Relaxed structures: MnSb2

In MnSb2, every Sb atom was replaced by As, Sn or Bi. Each began in the structure of MnSb2, and the atoms and the lattice relaxed within its symmetry.

MnSb2 (Pnnm), spin-polarized, relaxed in HSE06 (our DFT code) (doubtful):
{"group": "Pnnm", "cell": {"a": 6.377, "b": 7.39, "c": 3.257}, "sites": [["Mn", "2a", 0, 0, 0], ["Sb", "4g", 0.1552, 0.3651, 0]]}

MnAs2 (Pnnm), spin-polarized, relaxed in PBEsol (our DFT code):
{"group": "Pnnm", "cell": {"a": 5.346, "b": 6.036, "c": 2.85}, "sites": [["As", "4g", 0.1821, 0.3632, 0], ["Mn", "2a", 0, 0, 0]]}

MnAs2 (Pnnm), spin-polarized, relaxed in HSE06 (our DFT code) (doubtful):
{"group": "Pnnm", "cell": {"a": 5.887, "b": 6.751, "c": 2.989}, "sites": [["As", "4g", 0.1433, 0.3745, 0], ["Mn", "2a", 0, 0, 0]]}

MnSn2 (Pnnm), spin-polarized, not the ground state, unstable to distortion according to a learned potential, relaxed in PBEsol (our DFT code):
{"group": "Pnnm", "cell": {"a": 6.229, "b": 6.679, "c": 3.094}, "sites": [["Mn", "2a", 0, 0, 0], ["Sn", "4g", 0.1231, 0.6919, 0.5]]}

MnSn2 (Pnnm), spin-polarized, not the ground state, unstable to distortion according to a learned potential, relaxed in HSE06 (our DFT code) (doubtful):
{"group": "Pnnm", "cell": {"a": 6.792, "b": 6.954, "c": 3.111}, "sites": [["Mn", "2a", 0, 0, 0], ["Sn", "4g", 0.1692, 0.369, 0]]}

MnBi2 (Pnnm), spin-polarized, not the ground state, relaxed in vdW-DF2 (VASP) (doubtful: it relaxed to a cell whose proportions differ from the given one's by over 8%):
{"group": "Pnnm", "cell": {"a": 6.086, "b": 7.297, "c": 4.132}, "sites": [["Bi", "4g", 0.2037, 0.3622, 0], ["Mn", "2a", 0, 0, 0]]}

MnBi2 (Pnnm), spin-polarized, not the ground state, relaxed in HSE06 (our DFT code) (doubtful):
{"group": "Pnnm", "cell": {"a": 6.566, "b": 7.67, "c": 3.388}, "sites": [["Bi", "4g", 0.1605, 0.3603, 0], ["Mn", "2a", 0, 0, 0]]}

MnBi2 (Pnnm), held on the lattice of MnSb2, spin-polarized, relaxed in PBEsol (our DFT code):
{"group": "Pnnm", "cell": {"a": 5.875, "b": 6.553, "c": 3.127}, "sites": [["Bi", "4g", 0.1943, 0.3501, 0], ["Mn", "2a", 0, 0, 0]]}

MnBi2 (Pnnm), held on the lattice of MnSb2, spin-polarized, relaxed in HSE06 (our DFT code) (doubtful):
{"group": "Pnnm", "cell": {"a": 6.384, "b": 7.381, "c": 3.257}, "sites": [["Bi", "4g", 0.1626, 0.3571, 0], ["Mn", "2a", 0, 0, 0]]}
